Relaxed structures: R3m InGaZnO4(11-20) on P42/mnm ZnSb2O6(101)

2 cells of InGaZnO4(11-20) on 2 of ZnSb2O6(101), with [2-201] along [010]; the film is strained by −0.5% and −0.7% in the plane and +0.7% along its normal. The learned potential PET-MAD placed the film on the substrate, for up to three pairs of terminations. DFT then relaxed up to 6 Å on each side of the interface, with the rest of the substrate held and the rest of the film rigid, and the same atoms of each slab alone.

The interface (22 Ga, 22 In, 208 O, 40 Sb and 42 Zn atoms), relaxed in r2SCAN+rVV10:
334
Lattice="-9.3351 0 0 -4.6675 -10.4047 0 0 0 53.76" pbc="T T F"
O -9.878 -10.145 7.376
O -5.21 -10.145 7.376
O -8.227 -6.68 7.536
O -3.559 -6.68 7.536
Zn -9.175 -8.329 7.78
Zn -4.508 -8.329 7.78
O -10.195 -2.47 8.727
O -5.527 -2.47 8.727
O -10.724 -7.707 8.946
O -6.056 -7.707 8.946
Sb -11.873 -5.995 8.988
Sb -7.205 -5.995 8.988
O -7.944 -4.211 8.993
O -3.276 -4.211 8.993
Sb -9.416 -0.681 8.951
Sb -4.749 -0.681 8.951
O -12.859 -9.495 9.125
O -8.192 -9.495 9.125
O -10.278 -5.274 9.971
O -5.611 -5.274 9.971
Sb -9.342 -3.51 10.199
Sb -4.675 -3.51 10.199
O -8.376 -1.728 10.317
O -3.709 -1.728 10.317
O -5.969 -0.028 10.308
O -1.301 -0.028 10.308
Sb -11.618 -8.724 10.408
Sb -6.951 -8.724 10.408
O -7.935 -6.987 10.511
O -3.268 -6.987 10.511
O -6.06 -2.953 11.57
O -1.392 -2.953 11.57
O -10.257 -8.084 11.66
O -5.59 -8.084 11.66
Zn -9.348 -6.224 11.739
Zn -4.681 -6.224 11.739
Zn -7.016 -1.116 11.715
Zn -2.348 -1.116 11.715
O -8.414 -4.413 11.761
O -3.747 -4.413 11.761
O -12.582 -9.649 11.865
O -7.915 -9.649 11.865
O -10.792 -5.626 12.996
O -6.125 -5.626 12.996
O -5.561 -0.433 13.019
O -0.894 -0.433 13.019
Sb -9.335 -9.044 13.103
Sb -4.668 -9.044 13.103
Sb -7.001 -3.841 13.103
Sb -2.334 -3.841 13.103
O -8.405 -7.303 13.269
O -3.737 -7.303 13.269
O -7.931 -2.1 13.269
O -3.264 -2.1 13.269
O -10.739 -8.369 14.334
O -6.071 -8.369 14.334
O -10.265 -3.166 14.334
O -5.598 -3.166 14.334
Sb -11.669 -6.628 14.501
Sb -7.001 -6.628 14.501
Sb -9.335 -1.425 14.501
Sb -4.668 -1.425 14.501
O -13.118 -10.04 14.592
O -8.45 -10.04 14.592
O -7.886 -4.838 14.592
O -3.218 -4.838 14.592
O -10.265 -6.043 15.778
O -5.598 -6.043 15.778
O -6.071 -0.841 15.778
O -1.404 -0.841 15.778
Zn -11.669 -9.39 15.888
Zn -7.001 -9.39 15.888
Zn -9.335 -4.188 15.888
Zn -4.667 -4.188 15.888
O -12.599 -7.534 15.997
O -7.931 -7.534 15.997
O -8.405 -2.332 15.997
O -3.738 -2.332 15.997
O -10.22 -8.74 17.183
O -5.552 -8.74 17.183
O -10.784 -3.538 17.183
O -6.117 -3.538 17.183
Sb -9.335 -6.95 17.274
Sb -4.668 -6.95 17.274
Sb -7.001 -1.748 17.274
Sb -2.334 -1.748 17.274
O -8.405 -5.209 17.441
O -3.737 -5.209 17.441
O -7.931 -0.007 17.441
O -3.264 -0.007 17.441
O -10.739 -6.275 18.506
O -6.071 -6.275 18.506
O -5.598 -1.073 18.506
O -0.93 -1.073 18.506
Sb -9.335 -9.736 18.673
Sb -4.668 -9.736 18.673
Sb -7.001 -4.534 18.673
Sb -2.334 -4.534 18.673
O -8.45 -7.946 18.764
O -3.783 -7.946 18.764
O -7.886 -2.744 18.764
O -3.218 -2.744 18.764
O -10.739 -9.152 19.95
O -6.071 -9.152 19.95
O -10.265 -3.95 19.95
O -5.598 -3.95 19.95
Zn -11.669 -7.296 20.059
Zn -7.001 -7.296 20.059
Zn -9.335 -2.094 20.059
Zn -4.668 -2.094 20.059
O -7.931 -5.441 20.168
O -3.264 -5.441 20.168
O -8.405 -0.238 20.168
O -3.737 -0.238 20.168
Sb -11.669 -10.059 21.446
Sb -7.001 -10.059 21.446
O -10.22 -6.646 21.354
O -5.552 -6.646 21.354
Sb -9.335 -4.856 21.446
Sb -4.668 -4.856 21.446
O -6.117 -1.444 21.354
O -1.449 -1.444 21.354
O -12.599 -8.318 21.612
O -7.931 -8.318 21.612
O -8.405 -3.115 21.612
O -3.738 -3.115 21.612
O -10.265 -9.383 22.677
O -5.598 -9.383 22.677
O -10.739 -4.181 22.677
O -6.071 -4.181 22.677
Sb -7.007 -2.438 22.841
Sb -2.326 -2.443 22.825
Sb -9.34 -7.652 22.855
Sb -4.667 -7.641 22.864
O -8.469 -5.858 22.947
O -3.788 -5.849 22.947
O -7.899 -0.646 22.947
O -3.202 -0.65 22.918
O -5.57 -1.811 24.044
O -10.774 -7.054 24.086
O -0.95 -1.862 24.13
Zn -9.226 -10.38 24.214
O -6.071 -7.085 24.168
Zn -11.644 -5.206 24.216
Zn -7.062 -5.236 24.191
Zn -4.759 -10.395 24.259
O -3.23 -3.352 24.312
O -7.953 -3.333 24.344
O -13.081 -8.541 24.375
O -8.383 -8.518 24.397
O -5.537 -4.482 25.254
O -10.721 -9.731 25.408
Sb -4.632 -2.69 25.525
Sb -11.648 -7.914 25.646
O -10.238 -4.608 25.561
Sb -9.398 -2.824 25.612
O -6.153 -9.825 25.708
Sb -6.967 -8.007 25.733
O -3.642 -1.014 25.718
O -8.54 -1.036 25.835
O -7.83 -6.217 25.917
O -3.238 -6.167 25.863
Sb -4.888 -5.541 26.719
O -6.14 -2.1 26.655
Sb -6.995 -0.34 26.74
O -10.191 -7.358 26.783
O -5.48 -7.342 26.835
O -1.441 -2.13 26.94
O -3.893 -3.795 27.01
O -12.471 -8.974 27.083
Sb -9.308 -5.64 27.115
O -8.529 -3.752 27.132
Sb -2.403 -0.35 27.303
O -7.672 -8.82 27.443
O -6.156 -4.847 27.956
Zn -2.263 -3.575 27.973
O -3.995 -0.88 28.22
O -10.857 -5.253 28.282
Zn -7.025 -2.945 28.28
O -7.076 -0.637 28.581
O -8.694 -6.287 28.871
O -1.384 -0.372 29.037
Zn -7.519 -7.805 29.309
In -12.136 -9.338 29.647
O -12.424 -7.29 29.567
Ga -10.621 -6.714 29.55
O -8.232 -2.66 29.742
Ga -4.037 -1.821 29.736
O -10.079 -8.502 29.798
O -2.616 -3.013 29.806
O -5.544 -2.813 29.775
Zn -9.997 -2.085 29.792
O -5.918 -6.953 29.937
In -5.772 -4.934 29.971
Zn -6.302 -10.061 31.113
O -7.667 -8.666 31.148
Ga -9.428 -9.459 31.249
O -4.422 -9.445 31.184
O -3.878 -0.775 31.245
O -11.169 -10.394 31.315
In -4.372 -7.263 31.284
O -10.686 -5.84 31.265
O -4.099 -5.039 31.322
Ga -2.396 -4.172 31.337
In -6.919 -2.121 31.3
Zn -8.824 -4.797 31.522
O -10.043 -3.299 31.482
O -6.978 -4.342 31.568
O -12.28 -7.639 32.905
Zn -7.451 -7.61 32.879
Ga -10.513 -6.88 32.941
O -5.369 -2.417 32.912
Ga -3.592 -1.611 32.938
O -1.807 -0.72 32.861
In -12.485 -9.833 32.951
O -9.741 -8.634 32.951
O -5.658 -6.815 32.998
O -8.747 -6.114 33.018
In -5.453 -4.607 33.031
O -2.835 -3.344 33.032
O -8.073 -1.57 33.037
Zn -9.898 -2.223 33.093
O -11.139 -10.249 34.627
Zn -6.311 -10.166 34.627
Ga -9.368 -9.459 34.627
O -4.505 -9.397 34.626
O -7.581 -8.65 34.627
In -4.323 -7.232 34.626
O -10.903 -5.991 34.627
Zn -8.645 -4.964 34.627
O -4.138 -5.047 34.627
Ga -2.367 -4.256 34.627
O -6.838 -4.194 34.626
O -9.915 -3.448 34.627
In -6.657 -2.029 34.626
O -3.902 -0.789 34.627
In -12.491 -9.833 36.293
O -9.737 -8.592 36.294
O -12.306 -7.648 36.293
Zn -7.478 -7.565 36.294
Ga -10.535 -6.858 36.294
O -5.672 -6.795 36.293
O -8.748 -6.049 36.294
In -5.49 -4.63 36.293
O -2.735 -3.39 36.294
Zn -9.812 -2.363 36.294
O -5.305 -2.446 36.293
Ga -3.534 -1.655 36.294
O -8.005 -1.593 36.293
O -1.747 -0.847 36.294
O -11.139 -10.249 37.96
Zn -6.311 -10.166 37.961
Ga -9.368 -9.459 37.961
O -4.505 -9.397 37.959
O -7.581 -8.65 37.961
In -4.323 -7.232 37.96
O -10.903 -5.991 37.961
Zn -8.645 -4.964 37.961
O -4.138 -5.047 37.96
Ga -2.367 -4.256 37.961
O -6.838 -4.194 37.959
O -9.915 -3.448 37.961
In -6.657 -2.029 37.96
O -3.902 -0.789 37.961
In -12.491 -9.833 39.627
O -9.737 -8.592 39.628
O -12.306 -7.648 39.627
Zn -7.478 -7.565 39.628
Ga -10.535 -6.858 39.628
O -5.672 -6.795 39.627
O -8.748 -6.049 39.628
In -5.49 -4.63 39.627
O -2.735 -3.39 39.628
Zn -9.812 -2.363 39.628
O -5.305 -2.446 39.627
Ga -3.534 -1.655 39.628
O -8.005 -1.593 39.627
O -1.747 -0.847 39.628
O -11.139 -10.249 41.294
Zn -6.311 -10.166 41.295
Ga -9.368 -9.459 41.295
O -4.505 -9.397 41.293
O -7.581 -8.65 41.295
In -4.323 -7.232 41.294
O -10.903 -5.991 41.295
Zn -8.645 -4.964 41.295
O -4.138 -5.047 41.294
Ga -2.367 -4.256 41.295
O -6.838 -4.194 41.293
O -9.915 -3.448 41.295
In -6.657 -2.029 41.294
O -3.902 -0.789 41.295
In -12.563 -9.856 42.935
Zn -7.505 -7.566 42.945
Ga -10.532 -6.866 42.93
In -5.562 -4.653 42.935
Zn -9.839 -2.363 42.945
Ga -3.531 -1.664 42.93
O -9.642 -8.547 42.952
O -12.299 -7.687 42.968
O -5.694 -6.827 42.96
O -8.725 -5.988 42.996
O -2.64 -3.345 42.952
O -5.298 -2.485 42.968
O -8.028 -1.624 42.96
O -1.723 -0.786 42.996
O -11.079 -10.307 44.388
O -4.077 -5.105 44.388
Ga -9.326 -9.478 44.619
O -10.876 -5.99 44.557
Ga -2.325 -4.275 44.619
O -3.874 -0.787 44.557
Zn -6.338 -10.139 44.722
O -4.503 -9.344 44.703
O -7.574 -8.575 44.734
In -4.327 -7.199 44.697
Zn -8.672 -4.937 44.722
O -6.837 -4.141 44.703
O -9.907 -3.372 44.734
In -6.661 -1.997 44.697
Zn -7.374 -7.131 46.021
Zn -9.707 -1.929 46.021
In -12.138 -9.642 46.129
Ga -10.495 -7.047 46.117
In -5.136 -4.44 46.129
Ga -3.493 -1.845 46.117
O -9.994 -8.849 46.238
O -2.993 -3.647 46.238
O -5.65 -6.445 46.276
O -7.984 -1.243 46.276
O -12.272 -7.558 46.387
O -8.931 -6.114 46.368
O -5.27 -2.356 46.387
O -1.93 -0.911 46.368

The strained slab of R3m InGaZnO4(11-20) alone (22 Ga, 22 In, 88 O and 22 Zn atoms), relaxed in r2SCAN+rVV10:
154
Lattice="-9.3351 0 0 -4.6675 -10.4047 0 0 0 30.24" pbc="T T F"
O -12.273 -7.559 6.702
O -8.93 -6.12 6.721
O -5.271 -2.357 6.702
O -1.929 -0.918 6.721
O -5.652 -6.448 6.805
O -7.986 -1.246 6.805
O -9.991 -8.842 6.853
O -2.989 -3.64 6.853
In -12.14 -9.647 6.958
Ga -10.497 -7.049 6.969
In -5.139 -4.445 6.958
Ga -3.495 -1.846 6.968
Zn -7.373 -7.141 7.062
Zn -9.706 -1.938 7.062
Zn -6.329 -10.141 8.362
O -4.499 -9.348 8.374
O -7.572 -8.582 8.353
In -4.329 -7.204 8.388
Zn -8.663 -4.938 8.362
O -6.833 -4.146 8.374
O -9.905 -3.38 8.353
In -6.662 -2.002 8.388
Ga -9.327 -9.481 8.466
O -10.88 -5.993 8.527
Ga -2.326 -4.279 8.466
O -3.878 -0.791 8.527
O -11.083 -10.306 8.692
O -4.082 -5.103 8.692
In -12.568 -9.86 10.148
O -9.641 -8.551 10.131
O -12.3 -7.689 10.112
Zn -7.499 -7.568 10.137
O -5.692 -6.831 10.119
O -8.728 -5.996 10.086
In -5.566 -4.657 10.148
O -2.64 -3.349 10.131
O -5.298 -2.487 10.113
Zn -9.833 -2.365 10.137
O -8.026 -1.628 10.119
O -1.726 -0.794 10.086
Ga -10.533 -6.87 10.152
Ga -3.531 -1.668 10.152
O -11.141 -10.253 11.787
Zn -6.313 -10.17 11.788
Ga -9.37 -9.462 11.788
O -4.507 -9.4 11.786
O -7.583 -8.654 11.788
In -4.325 -7.235 11.787
O -10.906 -5.995 11.788
O -4.14 -5.05 11.787
Zn -8.647 -4.968 11.788
Ga -2.369 -4.26 11.788
O -6.841 -4.198 11.786
O -9.917 -3.451 11.788
In -6.659 -2.033 11.787
O -3.904 -0.792 11.788
In -12.494 -9.836 13.454
O -9.739 -8.596 13.455
O -12.308 -7.651 13.454
Zn -7.48 -7.569 13.455
Ga -10.537 -6.861 13.455
O -5.674 -6.799 13.453
O -8.75 -6.052 13.455
In -5.492 -4.634 13.454
O -2.737 -3.393 13.455
Zn -9.814 -2.366 13.455
O -5.307 -2.449 13.454
Ga -3.536 -1.659 13.455
O -8.008 -1.597 13.453
O -1.749 -0.85 13.455
O -11.141 -10.253 15.121
Zn -6.313 -10.17 15.122
Ga -9.37 -9.462 15.122
O -4.507 -9.4 15.12
O -7.583 -8.654 15.122
In -4.325 -7.235 15.121
O -10.906 -5.995 15.122
O -4.14 -5.05 15.121
Zn -8.647 -4.968 15.122
Ga -2.369 -4.26 15.122
O -6.841 -4.198 15.12
O -9.917 -3.451 15.122
In -6.659 -2.033 15.121
O -3.904 -0.792 15.122
In -12.494 -9.836 16.787
O -9.739 -8.596 16.789
O -12.308 -7.651 16.788
Zn -7.48 -7.569 16.789
Ga -10.537 -6.861 16.789
O -5.674 -6.799 16.787
O -8.75 -6.052 16.789
In -5.492 -4.634 16.787
O -2.737 -3.393 16.789
Zn -9.814 -2.366 16.789
O -5.307 -2.449 16.788
Ga -3.536 -1.659 16.789
O -8.008 -1.597 16.787
O -1.749 -0.85 16.789
O -11.141 -10.253 18.455
Zn -6.313 -10.17 18.456
Ga -9.37 -9.462 18.456
O -4.507 -9.4 18.454
O -7.583 -8.654 18.456
In -4.325 -7.235 18.454
O -10.906 -5.995 18.456
O -4.14 -5.05 18.455
Zn -8.647 -4.968 18.456
Ga -2.369 -4.26 18.456
O -6.841 -4.198 18.454
O -9.917 -3.451 18.456
In -6.659 -2.033 18.454
O -3.904 -0.792 18.456
In -12.566 -9.859 20.096
O -9.644 -8.551 20.113
O -12.301 -7.691 20.129
Zn -7.507 -7.569 20.106
Ga -10.534 -6.87 20.091
O -5.697 -6.83 20.12
In -5.564 -4.657 20.096
O -2.642 -3.349 20.113
O -5.3 -2.488 20.129
Zn -9.841 -2.367 20.106
Ga -3.533 -1.667 20.091
O -8.03 -1.628 20.12
O -8.727 -5.992 20.157
O -1.725 -0.789 20.157
O -11.081 -10.311 21.548
O -4.079 -5.109 21.548
O -10.878 -5.993 21.718
O -3.876 -0.791 21.718
Ga -9.328 -9.481 21.78
Ga -2.327 -4.279 21.78
Zn -6.34 -10.143 21.883
O -4.505 -9.347 21.864
O -7.576 -8.578 21.895
In -4.329 -7.203 21.858
Zn -8.674 -4.94 21.883
O -6.839 -4.145 21.864
O -9.909 -3.376 21.895
In -6.663 -2.001 21.858
Zn -7.376 -7.135 23.182
Zn -9.71 -1.932 23.182
In -12.14 -9.646 23.289
Ga -10.497 -7.051 23.277
In -5.139 -4.444 23.289
Ga -3.495 -1.848 23.277
O -9.996 -8.853 23.398
O -5.652 -6.449 23.437
O -2.995 -3.65 23.398
O -7.986 -1.246 23.437
O -12.274 -7.562 23.547
O -8.933 -6.117 23.529
O -5.272 -2.359 23.547
O -1.932 -0.915 23.529
